Relaxed structures from a DFT study of an adatom of Li on free-standing monolayer 2H-WSe2

They can include metastable forms and reference structures, such as a clean host or a free molecule. Learned potentials proposed many of the starting structures, and made any amorphous part.

A slab (LiSe162W81, net moment 1 μB), relaxed in r2SCAN+rVV10:
244
Lattice="29.6926 0 0 -14.8463 25.7145 0 0 0 19" pbc="T T F"
Se 0 1.903 7.12
Se 3.304 1.908 7.084
Se 6.599 1.907 7.077
Se 9.898 1.906 7.063
Se 13.197 1.905 7.056
Se 16.496 1.905 7.056
Se 19.794 1.906 7.061
Se 23.093 1.907 7.078
Se 26.387 1.908 7.084
Se -1.653 4.758 7.088
Se 1.651 4.758 7.088
Se 4.95 4.762 7.078
Se 8.249 4.763 7.063
Se 11.548 4.763 7.057
Se 14.846 4.763 7.055
Se 18.145 4.763 7.057
Se 21.443 4.763 7.064
Se 24.741 4.762 7.077
Se -3.3 7.619 7.068
Se 0 7.616 7.073
Se 3.3 7.619 7.068
Se 6.6 7.619 7.063
Se 9.898 7.62 7.057
Se 13.197 7.619 7.054
Se 16.496 7.619 7.054
Se 19.794 7.62 7.057
Se 23.092 7.619 7.061
Se -4.949 10.476 7.059
Se -1.65 10.475 7.061
Se 1.65 10.475 7.061
Se 4.949 10.476 7.059
Se 8.249 10.476 7.056
Se 11.548 10.476 7.055
Se 14.846 10.476 7.054
Se 18.145 10.476 7.055
Se 21.444 10.476 7.056
Se -6.599 13.333 7.056
Se -3.299 13.333 7.055
Se 0 13.333 7.057
Se 3.299 13.333 7.055
Se 6.599 13.333 7.056
Se 9.898 13.333 7.056
Se 13.197 13.332 7.057
Se 16.496 13.332 7.057
Se 19.795 13.333 7.056
Se -8.248 16.19 7.059
Se -4.949 16.191 7.055
Se -1.65 16.19 7.054
Se 1.65 16.19 7.054
Se 4.949 16.191 7.055
Se 8.248 16.19 7.059
Se 11.548 16.189 7.062
Se 14.846 16.189 7.063
Se 18.145 16.189 7.063
Se -9.899 19.047 7.068
Se -6.6 19.048 7.061
Se -3.3 19.048 7.057
Se 0 19.048 7.054
Se 3.3 19.048 7.057
Se 6.6 19.048 7.061
Se 9.898 19.047 7.068
Se 13.197 19.045 7.077
Se 16.494 19.045 7.077
Se -11.552 21.905 7.086
Se -8.25 21.906 7.072
Se -4.95 21.906 7.061
Se -1.65 21.905 7.055
Se 1.65 21.905 7.055
Se 4.95 21.906 7.061
Se 8.25 21.906 7.073
Se 11.551 21.905 7.088
Se 14.846 21.898 7.083
Se -13.198 24.763 7.12
Se -9.9 24.765 7.086
Se -6.598 24.763 7.068
Se -3.299 24.762 7.059
Se 0 24.763 7.056
Se 3.299 24.762 7.059
Se 6.598 24.763 7.068
Se 9.9 24.766 7.088
Se 13.198 24.763 7.121
W 6.607 0 8.74
W 9.902 0.001 8.727
W 13.198 0.001 8.721
W 16.495 0.001 8.721
W 19.79 0.003 8.727
W 23.084 0 8.741
W 4.952 2.859 8.748
W 8.256 2.862 8.732
W 11.55 2.858 8.723
W 14.846 2.858 8.72
W 18.142 2.858 8.723
W 21.436 2.861 8.732
W 24.739 2.86 8.748
W -3.305 5.722 8.741
W 0 5.72 8.746
W 3.303 5.722 8.741
W 6.606 5.719 8.732
W 9.901 5.716 8.724
W 13.198 5.716 8.72
W 16.495 5.716 8.72
W 19.791 5.716 8.724
W 23.086 5.72 8.732
W -1.652 8.575 8.731
W 1.651 8.575 8.731
W 4.952 8.575 8.727
W 8.251 8.574 8.723
W 11.549 8.572 8.72
W 14.846 8.572 8.718
W 18.143 8.572 8.72
W 21.442 8.574 8.723
W 24.739 8.574 8.727
W -6.6 11.429 8.721
W -3.3 11.431 8.723
W 0 11.43 8.724
W 3.3 11.431 8.723
W 6.6 11.429 8.721
W 9.898 11.428 8.72
W 13.197 11.427 8.72
W 16.495 11.427 8.72
W 19.794 11.428 8.72
W -8.248 14.284 8.721
W -4.949 14.286 8.72
W -1.65 14.287 8.719
W 1.65 14.287 8.719
W 4.949 14.286 8.72
W 8.248 14.284 8.721
W 11.547 14.283 8.723
W 14.846 14.282 8.724
W 18.146 14.283 8.723
W -9.896 17.139 8.727
W -6.596 17.142 8.723
W -3.299 17.142 8.719
W 0 17.143 8.718
W 3.299 17.142 8.719
W 6.596 17.142 8.723
W 9.898 17.138 8.727
W 13.196 17.133 8.732
W 16.496 17.133 8.731
W -11.544 19.992 8.74
W -8.246 19.997 8.731
W -4.948 20 8.724
W -1.649 20.001 8.719
W 1.649 20.001 8.719
W 4.948 20 8.723
W 8.245 19.997 8.731
W 11.542 19.992 8.741
W 14.846 19.995 8.748
W -9.894 22.855 8.745
W -6.594 22.857 8.731
W -3.297 22.856 8.723
W 0 22.857 8.72
W 3.297 22.856 8.723
W 6.594 22.857 8.731
W 9.893 22.855 8.747
W 0 0.001 8.781
W 3.319 0.023 8.76
W 26.373 0.024 8.761
W 1.68 2.863 8.761
W 28.013 2.862 8.761
W 13.208 22.827 8.761
W 16.485 22.828 8.76
Se 3.323 1.918 10.431
Se 6.616 1.909 10.402
Se 9.907 1.906 10.392
Se 13.2 1.906 10.386
Se 16.493 1.906 10.386
Se 19.785 1.907 10.392
Se 23.076 1.909 10.402
Se 26.369 1.919 10.431
Se 0 1.955 10.42
Se -1.661 4.782 10.41
Se 1.659 4.783 10.411
Se 4.961 4.775 10.402
Se 8.257 4.767 10.394
Se 11.552 4.764 10.386
Se 14.846 4.763 10.384
Se 18.14 4.764 10.386
Se 21.435 4.767 10.394
Se 24.731 4.775 10.402
Se -3.305 7.632 10.397
Se -0.001 7.633 10.4
Se 3.304 7.632 10.398
Se 6.605 7.627 10.392
Se 9.902 7.622 10.386
Se 13.198 7.62 10.384
Se 16.494 7.62 10.384
Se 19.791 7.622 10.386
Se 23.087 7.627 10.392
Se -4.951 10.482 10.387
Se -1.651 10.484 10.39
Se 1.651 10.484 10.39
Se 4.951 10.482 10.387
Se 8.25 10.479 10.386
Se 11.548 10.476 10.384
Se 14.846 10.475 10.384
Se 18.144 10.476 10.384
Se 21.442 10.479 10.386
Se -6.598 13.334 10.385
Se -3.299 13.336 10.385
Se 0 13.337 10.384
Se 3.299 13.336 10.385
Se 6.598 13.334 10.385
Se 9.897 13.331 10.386
Se 13.196 13.328 10.386
Se 16.497 13.328 10.386
Se 19.796 13.331 10.386
Se -8.244 16.186 10.387
Se -4.946 16.189 10.385
Se -1.649 16.191 10.383
Se 1.649 16.191 10.383
Se 4.946 16.189 10.385
Se 8.244 16.186 10.387
Se 11.544 16.181 10.392
Se 14.846 16.179 10.394
Se 18.149 16.181 10.392
Se -9.89 19.037 10.397
Se -6.593 19.043 10.39
Se -3.296 19.046 10.384
Se 0 19.047 10.383
Se 3.296 19.046 10.384
Se 6.592 19.043 10.39
Se 9.889 19.037 10.398
Se 13.191 19.03 10.402
Se 16.501 19.03 10.402
Se -11.535 21.886 10.41
Se -8.237 21.898 10.399
Se -4.942 21.903 10.39
Se -1.647 21.904 10.385
Se 1.647 21.904 10.385
Se 4.942 21.902 10.39
Se 8.236 21.898 10.4
Se 11.534 21.886 10.41
Se 14.847 21.876 10.431
Se -13.152 24.737 10.419
Se 13.153 24.737 10.419
Se -9.875 24.76 10.411
Se -6.585 24.76 10.397
Se -3.293 24.761 10.387
Se 0 24.762 10.385
Se 3.293 24.761 10.387
Se 6.584 24.76 10.397
Se 9.874 24.761 10.41
Li -0.002 0 11.946

A slab (LiSe72W36, charge -1), relaxed in rev-vdW-DF2:
109
Lattice="19.8263 0 0 -9.9132 17.1701 0 0 0 19" pbc="T T F"
Se 8.239 16.201 6.961
Se 3.331 1.923 7.113
Se 6.617 1.911 7.118
Se 9.917 1.907 7.114
Se 13.215 1.909 7.112
Se 16.527 1.874 7.138
Se -1.65 4.741 7.122
Se 1.651 4.766 7.111
Se 4.964 4.775 7.119
Se 8.265 4.772 7.112
Se 11.568 4.769 7.114
Se 14.877 4.754 7.122
Se -3.305 7.624 7.116
Se -0.002 7.621 7.121
Se 3.304 7.629 7.115
Se 6.611 7.636 7.113
Se 9.914 7.634 7.114
Se 13.217 7.63 7.114
Se -4.963 10.496 7.116
Se -1.656 10.49 7.112
Se 1.652 10.493 7.116
Se 4.955 10.497 7.112
Se 8.261 10.491 7.111
Se 11.556 10.506 7.121
Se -6.631 13.37 7.122
Se -3.314 13.358 7.121
Se 0 13.354 7.116
Se 3.315 13.361 7.114
Se 9.887 13.376 7.138
Se -4.959 16.217 7.11
Se -1.654 16.217 7.115
Se 1.654 16.212 7.111
Se 0.018 1.852 7.195
Se 6.638 13.372 7.154
Se 4.987 16.235 7.156
Se -8.301 16.261 7.196
W 13.192 0.018 8.8
W 3.37 0.054 8.811
W 14.849 2.848 8.807
W 1.731 2.891 8.812
W 4.971 2.87 8.803
W 8.271 2.866 8.795
W 11.566 2.862 8.796
W 18.155 2.855 8.817
W -3.298 5.716 8.8
W -0.002 5.709 8.804
W 3.298 5.725 8.799
W 6.618 5.73 8.795
W 9.914 5.724 8.794
W 13.221 5.722 8.796
W -1.655 8.585 8.795
W 1.653 8.584 8.795
W 4.955 8.589 8.795
W 8.262 8.587 8.795
W 11.566 8.588 8.795
W 14.867 8.583 8.794
W -3.306 11.444 8.795
W -0.005 11.443 8.794
W 6.613 11.418 8.8
W 9.892 11.437 8.806
W -6.612 11.456 8.8
W 3.304 11.454 8.796
W -4.97 14.314 8.803
W -1.653 14.31 8.795
W 1.658 14.305 8.796
W 4.952 14.306 8.807
W 11.551 14.294 8.816
W 8.275 14.45 8.822
W 9.691 17.044 8.844
W 6.744 17.111 8.822
W -3.306 17.164 8.799
W 0.002 17.166 8.795
Se 0.021 1.914 10.46
Se 3.347 1.932 10.507
Se 6.626 1.911 10.479
Se 9.917 1.907 10.476
Se 13.204 1.91 10.489
Se 16.512 1.892 10.499
Se -1.657 4.763 10.49
Se 1.657 4.785 10.499
Se 4.969 4.783 10.479
Se 8.266 4.773 10.477
Se 11.565 4.77 10.476
Se 14.871 4.764 10.479
Se -3.306 7.63 10.476
Se -0.002 7.629 10.474
Se 3.306 7.634 10.476
Se 6.61 7.635 10.476
Se 9.914 7.631 10.475
Se 13.217 7.631 10.476
Se -4.958 10.492 10.475
Se -1.655 10.491 10.477
Se 1.65 10.493 10.473
Se 4.951 10.492 10.481
Se 8.256 10.482 10.489
Se 11.561 10.497 10.478
Se -6.615 13.354 10.49
Se -3.307 13.354 10.474
Se -0.001 13.353 10.473
Se 3.305 13.355 10.486
Se 6.62 13.351 10.467
Se 9.896 13.354 10.499
Se -8.245 16.232 10.457
Se -4.94 16.213 10.499
Se -1.649 16.215 10.476
Se 1.648 16.211 10.482
Se 4.96 16.23 10.465
Se 8.178 16.165 10.722
Li 0.049 0.023 12.039

A slab (LiSe162W81, charge -1), relaxed in r2SCAN+rVV10:
244
Lattice="29.6926 0 0 -14.8463 25.7145 0 0 0 19" pbc="T T F"
Se 13.162 24.739 6.96
Se 3.329 1.922 7.132
Se 6.608 1.907 7.13
Se 9.902 1.904 7.115
Se 13.2 1.904 7.109
Se 16.499 1.902 7.109
Se 19.798 1.901 7.116
Se 23.092 1.903 7.121
Se -1.643 4.727 7.135
Se 24.756 4.741 7.13
Se 1.65 4.757 7.121
Se 4.955 4.769 7.13
Se 8.251 4.764 7.117
Se 11.55 4.763 7.11
Se 14.85 4.762 7.107
Se 18.151 4.76 7.11
Se 21.45 4.757 7.117
Se -3.294 7.602 7.122
Se 0 7.601 7.13
Se 3.3 7.614 7.123
Se 6.6 7.623 7.115
Se 9.9 7.622 7.11
Se 13.2 7.621 7.106
Se 16.5 7.62 7.106
Se 19.8 7.617 7.109
Se 23.101 7.608 7.116
Se -4.946 10.468 7.112
Se -1.648 10.467 7.114
Se 1.648 10.469 7.114
Se 4.947 10.477 7.111
Se 8.248 10.48 7.109
Se 11.549 10.48 7.107
Se 14.849 10.48 7.106
Se 18.149 10.478 7.107
Se 21.448 10.474 7.109
Se -6.599 13.333 7.108
Se -3.3 13.329 7.108
Se -0.002 13.329 7.108
Se 3.297 13.332 7.108
Se 6.597 13.335 7.108
Se 9.897 13.337 7.109
Se 13.198 13.339 7.11
Se 16.497 13.339 7.109
Se 19.795 13.338 7.109
Se -8.253 16.197 7.112
Se -4.953 16.192 7.108
Se -1.653 16.189 7.106
Se 1.647 16.189 7.106
Se 4.948 16.192 7.108
Se 8.248 16.194 7.111
Se 11.545 16.195 7.116
Se 14.845 16.198 7.117
Se 18.139 16.202 7.115
Se -3.304 19.049 7.108
Se -0.002 19.047 7.106
Se 3.299 19.047 7.108
Se 13.194 19.048 7.121
Se -9.909 19.061 7.121
Se -6.607 19.053 7.113
Se 6.6 19.051 7.115
Se 9.894 19.054 7.115
Se 16.485 19.068 7.129
Se -11.573 21.928 7.135
Se -8.263 21.914 7.13
Se -4.956 21.907 7.114
Se -1.652 21.904 7.108
Se 1.65 21.904 7.108
Se 4.953 21.905 7.115
Se 8.258 21.911 7.12
Se -9.901 24.765 7.12
Se -6.603 24.765 7.123
Se -3.299 24.761 7.111
Se 0.001 24.76 7.108
Se 3.302 24.76 7.111
Se 6.601 24.756 7.115
Se 0.026 1.842 7.217
Se 26.397 1.867 7.155
Se 11.573 21.919 7.167
Se 14.817 21.928 7.155
Se -13.239 24.816 7.218
Se 9.923 24.779 7.169
W 9.904 0 8.78
W 13.199 -0.002 8.774
W 23.06 0.018 8.794
W 3.377 0.058 8.813
W 24.718 2.844 8.802
W 28.027 2.848 8.816
W 1.739 2.895 8.813
W 4.969 2.869 8.801
W 8.262 2.861 8.785
W 11.554 2.858 8.775
W 14.849 2.856 8.772
W 18.145 2.856 8.775
W 21.442 2.855 8.785
W -3.29 5.702 8.795
W 0.002 5.696 8.8
W 3.293 5.716 8.795
W 6.61 5.725 8.785
W 9.904 5.718 8.776
W 13.202 5.716 8.772
W 16.5 5.715 8.771
W 19.797 5.715 8.776
W 23.101 5.707 8.785
W -4.946 8.566 8.78
W -1.651 8.567 8.784
W 1.652 8.571 8.785
W 4.952 8.578 8.78
W 8.252 8.578 8.775
W 11.552 8.575 8.772
W 14.85 8.574 8.77
W 18.149 8.573 8.771
W 21.448 8.57 8.775
W -6.597 11.428 8.773
W -3.298 11.426 8.775
W -0.001 11.426 8.776
W 3.297 11.43 8.775
W 6.598 11.432 8.774
W 9.898 11.432 8.772
W 13.199 11.432 8.771
W 16.499 11.431 8.771
W 19.798 11.43 8.772
W -8.248 14.288 8.773
W -4.949 14.286 8.772
W -1.652 14.284 8.771
W 1.647 14.285 8.771
W 4.946 14.286 8.772
W 8.245 14.288 8.774
W 11.546 14.286 8.775
W 14.847 14.287 8.776
W 18.146 14.29 8.775
W -9.902 17.148 8.779
W -6.6 17.145 8.775
W -3.301 17.142 8.771
W -0.003 17.141 8.77
W 3.296 17.142 8.772
W 6.595 17.142 8.775
W 9.891 17.147 8.78
W 13.194 17.143 8.785
W 16.493 17.152 8.784
W -11.553 20.014 8.794
W -8.252 20.001 8.784
W -4.952 20 8.776
W -1.651 19.999 8.771
W 1.647 19.998 8.772
W 4.944 19.998 8.776
W 8.245 20.005 8.785
W 11.546 19.964 8.794
W 14.823 19.986 8.802
W 16.481 22.847 8.815
W -9.912 22.868 8.8
W -6.598 22.859 8.784
W -3.299 22.855 8.775
W -0.001 22.854 8.772
W 3.297 22.855 8.775
W 6.601 22.853 8.785
W 9.887 22.851 8.802
W 13.203 23.004 8.82
W 11.684 25.646 8.819
W 14.594 25.571 8.838
W -8.25 25.708 8.794
W 1.65 25.711 8.774
W 4.949 25.707 8.78
Se 0.026 1.897 10.436
Se 9.911 1.905 10.445
Se 13.203 1.904 10.438
Se 16.496 1.903 10.438
Se 19.788 1.902 10.444
Se 8.26 4.769 10.447
Se 11.555 4.765 10.438
Se 14.851 4.763 10.436
Se 18.146 4.762 10.438
Se 21.442 4.763 10.446
Se -3.299 7.616 10.45
Se 0 7.618 10.449
Se 3.305 7.627 10.449
Se 6.606 7.631 10.445
Se 9.904 7.625 10.438
Se 13.202 7.622 10.435
Se 16.499 7.621 10.435
Se 19.797 7.621 10.438
Se 23.095 7.616 10.443
Se -4.948 10.475 10.439
Se -1.65 10.477 10.443
Se 1.649 10.479 10.443
Se 4.949 10.484 10.441
Se 8.25 10.482 10.438
Se 11.55 10.48 10.436
Se 14.849 10.478 10.435
Se 18.148 10.478 10.435
Se 21.446 10.477 10.437
Se -6.598 13.334 10.436
Se -3.3 13.333 10.437
Se -0.002 13.334 10.437
Se 3.296 13.336 10.437
Se 6.596 13.336 10.437
Se 9.896 13.335 10.438
Se 13.197 13.334 10.438
Se 16.498 13.334 10.438
Se 19.796 13.335 10.437
Se -8.249 16.192 10.439
Se -4.95 16.19 10.437
Se -1.652 16.189 10.435
Se 1.646 16.19 10.435
Se 4.944 16.19 10.437
Se 8.243 16.189 10.441
Se 11.541 16.186 10.444
Se 14.845 16.188 10.446
Se 18.144 16.193 10.443
Se -9.9 19.05 10.45
Se -6.599 19.047 10.442
Se -3.3 19.046 10.437
Se -0.002 19.045 10.435
Se 3.294 19.045 10.438
Se 6.592 19.046 10.442
Se -8.249 21.905 10.449
Se -4.947 21.903 10.443
Se -1.649 21.902 10.437
Se 1.647 21.901 10.437
Se 4.944 21.901 10.442
Se 11.553 21.896 10.443
Se -13.191 24.789 10.434
Se -6.589 24.763 10.449
Se -3.293 24.759 10.441
Se 0.001 24.759 10.437
Se 3.296 24.759 10.441
Se 9.894 24.774 10.442
Se 3.349 1.933 10.49
Se 6.624 1.909 10.457
Se 23.075 1.906 10.466
Se 26.379 1.885 10.476
Se -1.651 4.752 10.471
Se 1.657 4.781 10.485
Se 4.966 4.782 10.457
Se 24.745 4.755 10.458
Se 9.885 19.042 10.457
Se 13.188 19.032 10.466
Se 16.491 19.052 10.457
Se -11.555 21.908 10.47
Se 8.242 21.902 10.461
Se 14.824 21.903 10.475
Se -9.877 24.759 10.485
Se 6.587 24.754 10.458
Se 13.105 24.706 10.718
Li 0.051 0.027 12.04
